Relaxed structures from a DFT study of Mn at the coincidence interface of Cu(111) with C-terminated 3C-SiC(-1-1-1)

They can include metastable forms and reference structures, such as a clean host or a free molecule. Learned potentials proposed many of the starting structures, and made any amorphous part.

A periodic cell (C36Cu90MnSi36, net moment 4.3 μB), relaxed in r2SCAN with the first 31 atoms held:
163
Lattice="8.8487 2.1895 0 -6.3205 6.5684 0 0 0 24.6943" pbc="T T T"
C 0.001 0.001 20.831
C 5.888 1.471 20.833
C -2.095 2.19 20.832
C 0.859 2.926 20.833
C 3.794 3.65 20.831
C -1.263 5.11 20.837
C 1.683 5.849 20.832
C 4.634 6.554 20.833
C -3.376 7.291 20.832
Si -0.4 1.711 21.481
Si 2.542 2.426 21.503
Si 5.48 3.178 21.503
Si -2.523 3.886 21.495
Si 0.427 4.63 21.495
Si 3.36 5.346 21.503
Si -4.638 6.063 21.481
Si -1.692 6.813 21.495
Si 1.25 7.556 21.481
Cu 0.001 0.001 23.526
Cu -1.202 2.199 23.702
Cu 1.297 2.203 23.661
Cu 3.759 2.185 23.695
Cu 6.296 2.212 23.661
Cu 2.542 4.413 23.695
Cu 5.08 4.353 23.695
Cu -3.814 6.512 23.702
Cu 3.789 6.536 23.661
Cu 1.228 6.618 23.702
Cu -2.509 4.327 23.794
Cu 0.038 4.422 23.794
Cu -1.317 6.581 23.794
Cu 0.052 1.431 1.048
Cu 2.576 1.426 1.091
Cu 5.095 1.461 1.113
Cu -1.216 3.626 1.119
Cu 1.317 3.616 1.106
Cu 3.829 3.629 1.11
Cu 6.361 3.644 1.091
Cu -5.034 5.806 1.054
Cu -2.5 5.808 1.123
Cu 0.032 5.833 1.121
Cu 2.549 5.815 1.088
Cu 5.073 5.809 1.113
Cu 1.298 8.027 1.051
Cu 1.337 0.681 3.133
Cu 0.078 2.866 3.149
Cu 7.661 2.881 3.132
Cu 2.593 7.26 3.132
Cu -2.462 2.881 3.164
Cu 2.606 2.868 3.164
Cu 5.132 2.891 3.167
Cu -3.733 5.066 3.16
Cu -1.192 5.067 3.17
Cu 1.334 5.062 3.16
Cu 3.849 5.066 3.166
Cu -2.451 7.259 3.168
Cu 0.076 7.271 3.156
Cu -1.162 2.124 5.21
Cu 1.373 2.116 5.214
Cu 3.906 2.128 5.228
Cu 6.428 2.135 5.216
Cu -2.427 4.321 5.217
Cu 0.106 4.307 5.215
Cu 2.629 4.307 5.227
Cu 5.152 4.325 5.227
Cu -6.214 6.505 5.2
Cu -3.684 6.509 5.217
Cu -1.15 6.51 5.221
Cu 1.372 6.505 5.209
Cu 3.889 6.509 5.215
Cu 0.132 1.371 7.266
Cu 2.677 1.377 7.289
Cu 5.202 1.381 7.295
Cu 1.402 3.547 7.282
Cu -1.132 3.564 7.273
Cu 3.927 3.562 7.299
Cu 6.445 3.572 7.282
Cu 0.15 5.745 7.272
Cu 2.667 5.749 7.273
Cu -4.916 5.762 7.266
Cu -2.378 5.765 7.278
Cu 5.189 5.767 7.279
Cu 1.405 7.944 7.262
Cu 1.428 0.635 9.333
Cu -2.379 2.842 9.341
Cu 0.145 2.797 9.334
Cu 7.734 2.814 9.324
Cu -3.608 5.042 9.331
Cu -1.071 4.998 9.334
Cu 1.452 4.967 9.339
Cu 3.966 5.017 9.348
Cu 0.198 7.172 9.329
Cu 2.709 7.196 9.329
Cu 2.708 2.793 9.383
Cu 5.219 2.826 9.383
Cu -2.323 7.207 9.377
Cu -6.177 6.466 11.345
Cu 6.527 1.97 11.367
Cu -1.179 2.064 11.386
Cu 1.358 2.107 11.403
Cu 0.21 4.197 11.423
Cu -2.297 4.341 11.41
Cu 2.801 4.258 11.421
Cu 5.29 4.312 11.449
Cu -0.987 6.357 11.413
Cu 1.546 6.351 11.359
Cu -3.625 6.529 11.374
Cu 4.077 6.517 11.367
Mn 4.035 2.034 11.763
C -1.284 5.128 13.24
C 2.932 0.775 13.273
C 5.847 1.484 13.261
C 8.816 2.216 13.321
C 0.799 2.945 13.263
C 3.764 3.663 13.252
C -4.228 4.41 13.302
C 6.704 4.407 13.261
C 1.662 5.852 13.303
Si -0.457 1.724 13.882
Si 2.465 2.469 13.909
Si 5.466 3.194 13.898
Si -2.549 3.916 13.892
Si 0.397 4.646 13.894
Si 3.35 5.383 13.877
Si -4.665 6.112 13.876
Si -1.711 6.812 13.9
Si 1.236 7.561 13.867
C -0.446 1.725 15.79
C 2.506 2.453 15.796
C 5.456 3.179 15.79
C -2.541 3.911 15.792
C 0.4 4.637 15.794
C 3.357 5.365 15.785
C -4.649 6.104 15.787
C -1.703 6.825 15.792
C 1.238 7.557 15.783
Si 1.24 1.231 16.416
Si 4.195 1.96 16.416
Si 7.147 2.689 16.413
Si -0.859 3.422 16.424
Si 2.09 4.158 16.419
Si 5.041 4.885 16.417
Si -2.969 5.609 16.42
Si -0.015 6.34 16.42
Si 2.932 7.073 16.403
C 1.253 1.227 18.309
C 4.2 1.954 18.309
C 7.153 2.686 18.308
C -0.848 3.417 18.316
C 2.098 4.15 18.312
C 5.05 4.873 18.31
C -2.96 5.601 18.313
C -0.013 6.337 18.313
C 2.939 7.065 18.302
Si 2.938 0.733 18.939
Si 5.887 1.472 18.939
Si -2.109 2.199 18.939
Si 8.839 2.197 18.93
Si 0.84 2.929 18.94
Si 3.784 3.658 18.939
Si -1.273 5.117 18.946
Si 1.674 5.853 18.938
Si 4.623 6.572 18.937

A periodic cell (C36Cu90MnSi36, net moment 4.3 μB), relaxed in r2SCAN with the first 31 atoms held:
163
Lattice="8.8487 2.1895 0 -6.3205 6.5684 0 0 0 24.6943" pbc="T T T"
C 0.001 0.001 20.831
C 5.888 1.471 20.833
C -2.095 2.19 20.832
C 0.859 2.926 20.833
C 3.794 3.65 20.831
C -1.263 5.11 20.837
C 1.683 5.849 20.832
C 4.634 6.554 20.833
C -3.376 7.291 20.832
Si -0.4 1.711 21.481
Si 2.542 2.426 21.503
Si 5.48 3.178 21.503
Si -2.523 3.886 21.495
Si 0.427 4.63 21.495
Si 3.36 5.346 21.503
Si -4.638 6.063 21.481
Si -1.692 6.813 21.495
Si 1.25 7.556 21.481
Cu 0.001 0.001 23.526
Cu -1.202 2.199 23.702
Cu 1.297 2.203 23.661
Cu 3.759 2.185 23.695
Cu 6.296 2.212 23.661
Cu 2.542 4.413 23.695
Cu 5.08 4.353 23.695
Cu -3.814 6.512 23.702
Cu 3.789 6.536 23.661
Cu 1.228 6.618 23.702
Cu -2.509 4.327 23.794
Cu 0.038 4.422 23.794
Cu -1.317 6.581 23.794
Cu 0.027 1.447 1.048
Cu 2.549 1.442 1.089
Cu 5.069 1.477 1.111
Cu -1.241 3.641 1.119
Cu 1.291 3.631 1.108
Cu 3.803 3.645 1.108
Cu 6.336 3.66 1.089
Cu -5.061 5.822 1.051
Cu -2.526 5.824 1.119
Cu 0.006 5.847 1.12
Cu 2.522 5.83 1.087
Cu 5.047 5.825 1.11
Cu 1.272 8.042 1.051
Cu 1.286 0.712 3.13
Cu 7.611 2.912 3.131
Cu 2.543 7.289 3.13
Cu -2.511 2.912 3.162
Cu 0.029 2.897 3.152
Cu 2.558 2.897 3.161
Cu 5.083 2.922 3.163
Cu -3.782 5.096 3.154
Cu -1.242 5.097 3.167
Cu 1.284 5.092 3.16
Cu 3.8 5.096 3.163
Cu -2.5 7.289 3.163
Cu 0.026 7.3 3.154
Cu -1.235 2.172 5.21
Cu 1.3 2.162 5.212
Cu 3.836 2.171 5.222
Cu 6.358 2.18 5.213
Cu -2.499 4.366 5.217
Cu 0.031 4.352 5.216
Cu 2.556 4.351 5.221
Cu 5.082 4.369 5.222
Cu -6.288 6.548 5.197
Cu 1.298 6.548 5.209
Cu -3.759 6.554 5.208
Cu -1.222 6.552 5.217
Cu 3.818 6.553 5.208
Cu 0.035 1.428 7.258
Cu 2.579 1.438 7.277
Cu 5.114 1.436 7.283
Cu -1.229 3.625 7.283
Cu 1.301 3.61 7.279
Cu 3.834 3.623 7.287
Cu 6.354 3.632 7.279
Cu -5.013 5.82 7.26
Cu -2.478 5.827 7.271
Cu 0.052 5.802 7.279
Cu 2.574 5.805 7.265
Cu 5.095 5.827 7.277
Cu 1.311 7.998 7.263
Cu 1.311 0.707 9.324
Cu 0.024 2.864 9.338
Cu 7.62 2.873 9.323
Cu 1.334 5.042 9.342
Cu -3.73 5.122 9.328
Cu 3.853 5.089 9.341
Cu 0.084 7.238 9.339
Cu -2.446 7.292 9.348
Cu 2.597 7.263 9.323
Cu -2.502 2.911 9.35
Cu 2.58 2.882 9.353
Cu 5.112 2.895 9.358
Cu -1.205 5.082 9.351
Cu -6.28 6.538 11.342
Cu 6.354 2.037 11.381
Cu -1.337 2.098 11.366
Cu 1.258 2.17 11.383
Cu 2.673 4.347 11.431
Cu -2.491 4.412 11.42
Cu -1.18 6.519 11.427
Cu 1.429 6.461 11.369
Cu -3.715 6.646 11.376
Cu 3.948 6.594 11.371
Cu 3.834 2.171 11.478
Mn 0.035 4.295 11.543
Cu 5.121 4.327 11.473
C 3.792 3.66 13.231
C -1.252 5.113 13.23
C -0.003 0.011 13.326
C 2.952 0.754 13.279
C 0.819 2.951 13.268
C -4.203 4.399 13.285
C 6.724 4.389 13.272
C 1.679 5.828 13.292
C -0.424 8.023 13.283
Si -0.435 1.711 13.879
Si 2.515 2.456 13.868
Si 5.473 3.16 13.872
Si -2.529 3.897 13.893
Si 3.379 5.364 13.869
Si -4.638 6.1 13.879
Si -1.689 6.821 13.89
Si 1.265 7.547 13.878
Si 0.431 4.644 13.964
C -0.429 1.715 15.79
C 2.523 2.446 15.777
C 5.472 3.168 15.78
C -2.526 3.902 15.791
C 0.414 4.629 15.826
C 3.373 5.357 15.78
C -4.632 6.092 15.791
C -1.687 6.813 15.789
C 1.26 7.542 15.792
Si 1.26 1.225 16.407
Si 4.208 1.952 16.407
Si 7.16 2.68 16.408
Si -0.851 3.406 16.431
Si 2.114 4.143 16.421
Si 5.056 4.87 16.41
Si -2.953 5.602 16.42
Si -0.004 6.341 16.431
Si 2.95 7.063 16.408
C 1.263 1.222 18.306
C 4.208 1.949 18.305
C 7.161 2.68 18.306
C -0.841 3.411 18.319
C 2.109 4.144 18.312
C 5.059 4.866 18.307
C -2.951 5.595 18.313
C -0.005 6.333 18.319
C 2.95 7.059 18.306
Si -0.001 0.004 18.927
Si 2.946 0.729 18.937
Si 5.894 1.47 18.938
Si -2.103 2.192 18.939
Si 0.848 2.923 18.939
Si 3.793 3.652 18.938
Si -1.266 5.113 18.947
Si 1.683 5.848 18.939
Si 4.633 6.567 18.937

A periodic cell (C36Cu90MnSi36, net moment 4.3 μB), relaxed in r2SCAN with the first 31 atoms held:
163
Lattice="8.8487 2.1895 0 -6.3205 6.5684 0 0 0 24.6943" pbc="T T T"
C 0.001 0.001 20.831
C 5.888 1.471 20.833
C -2.095 2.19 20.832
C 0.859 2.926 20.833
C 3.794 3.65 20.831
C -1.263 5.11 20.837
C 1.683 5.849 20.832
C 4.634 6.554 20.833
C -3.376 7.291 20.832
Si -0.4 1.711 21.481
Si 2.542 2.426 21.503
Si 5.48 3.178 21.503
Si -2.523 3.886 21.495
Si 0.427 4.63 21.495
Si 3.36 5.346 21.503
Si -4.638 6.063 21.481
Si -1.692 6.813 21.495
Si 1.25 7.556 21.481
Cu 0.001 0.001 23.526
Cu -1.202 2.199 23.702
Cu 1.297 2.203 23.661
Cu 3.759 2.185 23.695
Cu 6.296 2.212 23.661
Cu 2.542 4.413 23.695
Cu 5.08 4.353 23.695
Cu -3.814 6.512 23.702
Cu 3.789 6.536 23.661
Cu 1.228 6.618 23.702
Cu -2.509 4.327 23.794
Cu 0.038 4.422 23.794
Cu -1.317 6.581 23.794
Cu -5.104 5.862 1.046
Cu 1.231 8.081 1.05
Cu -0.013 1.488 1.055
Cu 2.507 1.483 1.088
Cu 5.028 1.516 1.105
Cu -1.279 3.681 1.122
Cu 1.251 3.671 1.111
Cu 3.762 3.685 1.108
Cu 6.296 3.7 1.091
Cu -2.568 5.863 1.117
Cu -0.035 5.884 1.12
Cu 2.48 5.87 1.09
Cu 5.006 5.866 1.109
Cu 1.208 0.787 3.13
Cu 7.532 2.989 3.133
Cu 2.464 7.368 3.131
Cu -2.589 2.989 3.162
Cu -0.048 2.975 3.157
Cu 2.479 2.975 3.16
Cu 5.005 2.997 3.161
Cu -3.864 5.172 3.151
Cu -1.322 5.173 3.167
Cu 1.206 5.168 3.163
Cu 3.722 5.173 3.163
Cu -2.579 7.366 3.156
Cu -0.052 7.375 3.151
Cu -0.084 0.096 5.201
Cu -1.349 2.285 5.211
Cu 1.185 2.276 5.212
Cu 3.717 2.287 5.215
Cu 6.245 2.289 5.21
Cu -2.621 4.479 5.216
Cu -0.088 4.468 5.219
Cu 2.441 4.465 5.224
Cu 4.969 4.481 5.221
Cu -3.874 6.666 5.204
Cu -1.341 6.663 5.212
Cu 1.183 6.66 5.211
Cu 3.699 6.665 5.212
Cu -0.114 1.582 7.264
Cu 2.423 1.591 7.269
Cu 4.955 1.589 7.261
Cu -1.39 3.775 7.277
Cu 1.144 3.764 7.275
Cu 3.683 3.775 7.283
Cu 6.211 3.776 7.276
Cu -5.163 5.968 7.26
Cu -2.636 5.975 7.273
Cu -0.106 5.954 7.281
Cu 2.415 5.951 7.281
Cu 4.936 5.97 7.284
Cu 1.164 8.144 7.267
Cu 1.134 0.902 9.329
Cu 3.674 0.92 9.332
Cu -0.175 3.059 9.33
Cu 2.386 3.081 9.342
Cu 4.931 3.084 9.336
Cu 7.457 3.051 9.335
Cu -3.919 5.297 9.335
Cu -1.416 5.269 9.343
Cu -0.128 7.444 9.316
Cu 2.416 7.437 9.334
Cu -2.691 3.084 9.353
Cu 1.119 5.233 9.362
Cu 3.65 5.259 9.36
Cu -0.087 0.17 11.354
Cu -1.518 2.29 11.369
Cu 6.133 2.304 11.372
Cu 3.611 2.428 11.43
Cu 1.036 2.454 11.362
Cu -0.281 4.529 11.402
Cu -1.444 6.749 11.406
Cu 3.75 6.771 11.389
Cu -3.897 6.865 11.373
Cu 4.874 4.52 11.471
Cu -2.701 4.575 11.452
Cu 2.349 4.588 11.471
Mn 1.105 6.738 11.494
C 3.835 3.62 13.244
C -1.236 5.085 13.244
C 0.871 2.897 13.312
C 6.768 4.349 13.299
C -4.168 4.361 13.258
C 1.729 5.801 13.281
C -6.286 6.534 13.332
C -3.322 7.285 13.284
C -0.356 7.967 13.251
Si -0.392 1.675 13.881
Si 2.558 2.414 13.879
Si 5.521 3.119 13.867
Si -2.494 3.86 13.888
Si 0.45 4.594 13.892
Si 3.422 5.329 13.874
Si -4.593 6.063 13.878
Si -1.649 6.783 13.895
Si 1.319 7.523 13.944
C -0.4 1.684 15.796
C 2.557 2.419 15.787
C 5.503 3.133 15.778
C -2.502 3.877 15.789
C 0.44 4.607 15.794
C 3.402 5.332 15.779
C -4.603 6.065 15.79
C -1.657 6.791 15.793
C 1.289 7.514 15.819
Si 1.288 1.201 16.41
Si 4.236 1.928 16.415
Si 7.186 2.661 16.419
Si -0.819 3.387 16.419
Si 2.131 4.121 16.41
Si 5.084 4.842 16.407
Si -2.926 5.577 16.419
Si 0.018 6.303 16.431
Si 2.985 7.036 16.418
C 1.28 1.207 18.308
C 4.225 1.934 18.31
C 7.177 2.665 18.312
C -0.825 3.397 18.313
C 2.123 4.131 18.307
C 5.075 4.85 18.305
C -2.935 5.581 18.313
C 0.01 6.317 18.319
C 2.967 7.043 18.31
Si -2.088 2.181 18.938
Si 0.862 2.912 18.936
Si 3.806 3.64 18.936
Si -1.252 5.099 18.947
Si 1.696 5.834 18.939
Si -6.306 6.56 18.93
Si 4.649 6.553 18.937
Si -3.36 7.284 18.938
Si -0.413 8.024 18.94

A periodic cell (C36Cu90MnSi36, net moment 4.1 μB), relaxed in r2SCAN with the first 31 atoms held:
163
Lattice="8.8487 2.1895 0 -6.3205 6.5684 0 0 0 24.6943" pbc="T T T"
C 0.001 0.001 20.831
C 5.888 1.471 20.833
C -2.095 2.19 20.832
C 0.859 2.926 20.833
C 3.794 3.65 20.831
C -1.263 5.11 20.837
C 1.683 5.849 20.832
C 4.634 6.554 20.833
C -3.376 7.291 20.832
Si -0.4 1.711 21.481
Si 2.542 2.426 21.503
Si 5.48 3.178 21.503
Si -2.523 3.886 21.495
Si 0.427 4.63 21.495
Si 3.36 5.346 21.503
Si -4.638 6.063 21.481
Si -1.692 6.813 21.495
Si 1.25 7.556 21.481
Cu 0.001 0.001 23.526
Cu -1.202 2.199 23.702
Cu 1.297 2.203 23.661
Cu 3.759 2.185 23.695
Cu 6.296 2.212 23.661
Cu 2.542 4.413 23.695
Cu 5.08 4.353 23.695
Cu -3.814 6.512 23.702
Cu 3.789 6.536 23.661
Cu 1.228 6.618 23.702
Cu -2.509 4.327 23.794
Cu 0.038 4.422 23.794
Cu -1.317 6.581 23.794
Cu 0.019 1.453 1.05
Cu -5.07 5.829 1.05
Cu 2.541 1.449 1.087
Cu 5.06 1.484 1.109
Cu -1.248 3.648 1.119
Cu 1.284 3.638 1.108
Cu 3.794 3.651 1.107
Cu 6.328 3.667 1.089
Cu -2.535 5.83 1.119
Cu 2.513 5.838 1.088
Cu 5.039 5.832 1.109
Cu -0.003 5.854 1.119
Cu 1.263 8.049 1.05
Cu 1.271 0.724 3.13
Cu 7.596 2.926 3.13
Cu 2.526 7.303 3.13
Cu -2.526 2.926 3.161
Cu 0.014 2.91 3.151
Cu 2.542 2.909 3.158
Cu 5.068 2.935 3.159
Cu -3.799 5.108 3.153
Cu -1.258 5.11 3.168
Cu 1.268 5.105 3.16
Cu 3.783 5.11 3.16
Cu -2.516 7.301 3.16
Cu 0.01 7.313 3.152
Cu 0.01 0.002 5.196
Cu -1.257 2.192 5.209
Cu 1.278 2.181 5.21
Cu 3.815 2.191 5.215
Cu 6.336 2.2 5.208
Cu -2.525 4.386 5.216
Cu 0.007 4.372 5.217
Cu 2.532 4.369 5.217
Cu 5.058 4.391 5.215
Cu -3.781 6.571 5.209
Cu -1.247 6.57 5.215
Cu 1.273 6.568 5.209
Cu 3.791 6.572 5.21
Cu 0.007 1.457 7.262
Cu 2.558 1.466 7.266
Cu 5.088 1.463 7.276
Cu 1.27 3.633 7.276
Cu 3.805 3.649 7.28
Cu -1.265 3.652 7.281
Cu 6.319 3.663 7.268
Cu -5.045 5.847 7.261
Cu 0.02 5.827 7.279
Cu 2.537 5.821 7.266
Cu -2.508 5.851 7.279
Cu 5.057 5.854 7.277
Cu 1.284 8.027 7.262
Cu 1.292 0.753 9.312
Cu -2.555 2.947 9.348
Cu -0.024 2.905 9.335
Cu 2.548 2.917 9.346
Cu 5.073 2.926 9.346
Cu 7.576 2.921 9.312
Cu 1.282 5.06 9.347
Cu 3.805 5.108 9.347
Cu -3.77 5.155 9.335
Cu -2.469 7.326 9.348
Cu 0.052 7.274 9.335
Cu 2.559 7.278 9.312
Cu -1.246 5.112 9.352
Cu 6.298 2.073 11.371
Cu -1.384 2.17 11.37
Cu 1.194 2.284 11.371
Cu -0.042 4.353 11.433
Cu -2.502 4.451 11.432
Cu -1.192 6.534 11.435
Cu 1.368 6.462 11.369
Mn -6.305 6.569 11.398
Cu 3.934 6.598 11.371
Cu -3.728 6.702 11.371
Cu 3.785 2.221 11.468
Cu 5.064 4.35 11.469
Cu 2.583 4.387 11.465
C 3.795 3.652 13.234
C -1.261 5.112 13.228
C 2.958 0.746 13.286
C 0.831 2.925 13.282
C -4.201 4.393 13.285
C 6.73 4.381 13.283
C 1.697 5.83 13.285
C -0.414 8.017 13.282
C 0.003 0.003 13.375
Si -0.43 1.711 13.895
Si 2.521 2.443 13.874
Si 5.479 3.153 13.873
Si -2.523 3.894 13.89
Si 0.424 4.628 13.89
Si 3.384 5.359 13.874
Si -4.622 6.092 13.896
Si -1.685 6.812 13.89
Si 1.268 7.532 13.895
C -0.426 1.712 15.8
C 2.53 2.441 15.782
C 5.475 3.162 15.781
C -2.523 3.899 15.791
C 0.418 4.626 15.791
C 3.378 5.352 15.782
C -4.625 6.087 15.802
C -1.681 6.81 15.791
C 1.264 7.536 15.801
Si 1.265 1.222 16.412
Si 4.213 1.947 16.41
Si 7.163 2.676 16.412
Si -0.841 3.41 16.423
Si 2.109 4.141 16.41
Si 5.061 4.866 16.41
Si -2.946 5.598 16.423
Si 0.001 6.327 16.423
Si 2.955 7.057 16.412
C 1.266 1.22 18.309
C 4.211 1.946 18.308
C 7.163 2.677 18.309
C -0.838 3.41 18.316
C 2.109 4.142 18.308
C 5.062 4.864 18.307
C -2.947 5.593 18.316
C -0.002 6.329 18.316
C 2.953 7.056 18.309
Si 0.002 0.002 18.928
Si 5.896 1.465 18.937
Si -2.099 2.191 18.937
Si 0.85 2.923 18.937
Si 3.794 3.651 18.935
Si -1.262 5.11 18.947
Si 1.684 5.845 18.937
Si 4.635 6.564 18.937
Si -3.372 7.295 18.937

A periodic cell (C36Cu90MnSi36, net moment 4.1 μB), relaxed in r2SCAN with the first 31 atoms held:
163
Lattice="8.8487 2.1895 0 -6.3205 6.5684 0 0 0 24.6943" pbc="T T T"
C 0.001 0.001 20.831
C 5.888 1.471 20.833
C -2.095 2.19 20.832
C 0.859 2.926 20.833
C 3.794 3.65 20.831
C -1.263 5.11 20.837
C 1.683 5.849 20.832
C 4.634 6.554 20.833
C -3.376 7.291 20.832
Si -0.4 1.711 21.481
Si 2.542 2.426 21.503
Si 5.48 3.178 21.503
Si -2.523 3.886 21.495
Si 0.427 4.63 21.495
Si 3.36 5.346 21.503
Si -4.638 6.063 21.481
Si -1.692 6.813 21.495
Si 1.25 7.556 21.481
Cu 0.001 0.001 23.526
Cu -1.202 2.199 23.702
Cu 1.297 2.203 23.661
Cu 3.759 2.185 23.695
Cu 6.296 2.212 23.661
Cu 2.542 4.413 23.695
Cu 5.08 4.353 23.695
Cu -3.814 6.512 23.702
Cu 3.789 6.536 23.661
Cu 1.228 6.618 23.702
Cu -2.509 4.327 23.794
Cu 0.038 4.422 23.794
Cu -1.317 6.581 23.794
Cu 0.019 1.453 1.047
Cu -5.068 5.829 1.047
Cu 1.264 8.047 1.048
Cu 2.541 1.449 1.089
Cu 5.061 1.483 1.109
Cu -1.249 3.647 1.119
Cu 1.284 3.637 1.108
Cu 3.795 3.651 1.109
Cu 6.328 3.666 1.09
Cu -2.534 5.831 1.119
Cu 2.515 5.836 1.089
Cu 5.039 5.831 1.11
Cu -0.001 5.853 1.119
Cu 1.269 0.726 3.126
Cu 7.596 2.92 3.126
Cu 2.532 7.304 3.127
Cu -2.527 2.923 3.161
Cu 0.014 2.909 3.151
Cu 2.544 2.91 3.164
Cu 5.068 2.934 3.165
Cu -3.798 5.109 3.152
Cu -1.256 5.109 3.163
Cu 1.271 5.103 3.16
Cu 3.786 5.108 3.165
Cu -2.516 7.303 3.161
Cu 0.012 7.311 3.151
Cu -1.258 2.179 5.2
Cu 1.277 2.184 5.215
Cu 3.813 2.19 5.227
Cu 6.335 2.193 5.213
Cu -2.523 4.383 5.21
Cu 0.01 4.371 5.21
Cu 2.536 4.37 5.229
Cu 5.061 4.386 5.227
Cu -6.309 6.569 5.197
Cu -3.787 6.577 5.2
Cu -1.246 6.57 5.209
Cu 1.286 6.57 5.2
Cu 3.799 6.571 5.215
Cu 0.008 1.453 7.262
Cu 2.545 1.468 7.278
Cu 5.082 1.453 7.287
Cu -1.261 3.632 7.257
Cu 1.268 3.641 7.287
Cu 3.806 3.647 7.296
Cu 6.324 3.646 7.28
Cu -5.045 5.847 7.261
Cu 0.036 5.836 7.255
Cu 2.55 5.83 7.278
Cu 5.069 5.85 7.287
Cu -2.522 5.856 7.256
Cu 1.288 8.026 7.261
Cu 1.281 0.735 9.334
Cu 0.002 2.886 9.34
Cu 7.597 2.917 9.333
Cu -3.794 5.139 9.34
Cu 0.056 7.301 9.339
Cu 2.552 7.295 9.333
Cu -2.549 2.909 9.359
Cu 2.544 2.921 9.364
Cu 5.072 2.915 9.364
Mn -1.244 5.109 9.352
Cu 1.313 5.08 9.357
Cu 3.815 5.108 9.363
Cu -2.5 7.337 9.359
Cu 6.331 2.088 11.389
Cu -1.363 2.161 11.383
Cu 1.195 2.244 11.39
Cu 1.366 6.479 11.381
Cu -6.306 6.567 11.35
Cu 3.904 6.615 11.388
Cu -3.742 6.685 11.383
Cu 3.79 2.213 11.485
Cu -0.025 4.335 11.465
Cu -2.521 4.443 11.464
Cu 2.579 4.384 11.482
Cu 5.068 4.352 11.485
Cu -1.185 6.551 11.466
C 3.796 3.652 13.24
C -1.26 5.112 13.244
C 0.003 0.003 13.332
C 2.959 0.749 13.288
C 0.829 2.931 13.284
C -4.194 4.392 13.287
C 6.727 4.38 13.286
C 1.7 5.828 13.288
C -0.418 8.012 13.284
Si -0.427 1.703 13.881
Si 2.518 2.445 13.876
Si 5.479 3.15 13.876
Si -2.523 3.889 13.901
Si 0.429 4.63 13.901
Si 3.388 5.361 13.877
Si -4.63 6.094 13.881
Si -1.689 6.816 13.901
Si 1.274 7.538 13.881
C -0.425 1.71 15.793
C 2.529 2.442 15.784
C 5.476 3.161 15.784
C -2.522 3.898 15.797
C 0.419 4.627 15.797
C 3.379 5.353 15.785
C -4.627 6.088 15.793
C -1.682 6.81 15.797
C 1.266 7.538 15.793
Si 1.264 1.221 16.409
Si 4.212 1.948 16.413
Si 7.165 2.675 16.409
Si -0.839 3.407 16.423
Si 2.111 4.142 16.413
Si 5.061 4.865 16.413
Si -2.949 5.598 16.423
Si 0.003 6.329 16.423
Si 2.955 7.059 16.409
C 1.266 1.22 18.308
C 4.211 1.946 18.309
C 7.164 2.677 18.308
C -0.837 3.409 18.316
C 2.11 4.142 18.31
C 5.062 4.864 18.309
C -2.948 5.593 18.316
C -0.001 6.33 18.316
C 2.953 7.056 18.308
Si 0.002 0.002 18.927
Si 5.897 1.466 18.937
Si -2.099 2.191 18.937
Si 0.851 2.922 18.937
Si 3.794 3.651 18.936
Si -1.262 5.111 18.946
Si 1.685 5.846 18.937
Si 4.635 6.564 18.937
Si -3.372 7.295 18.937
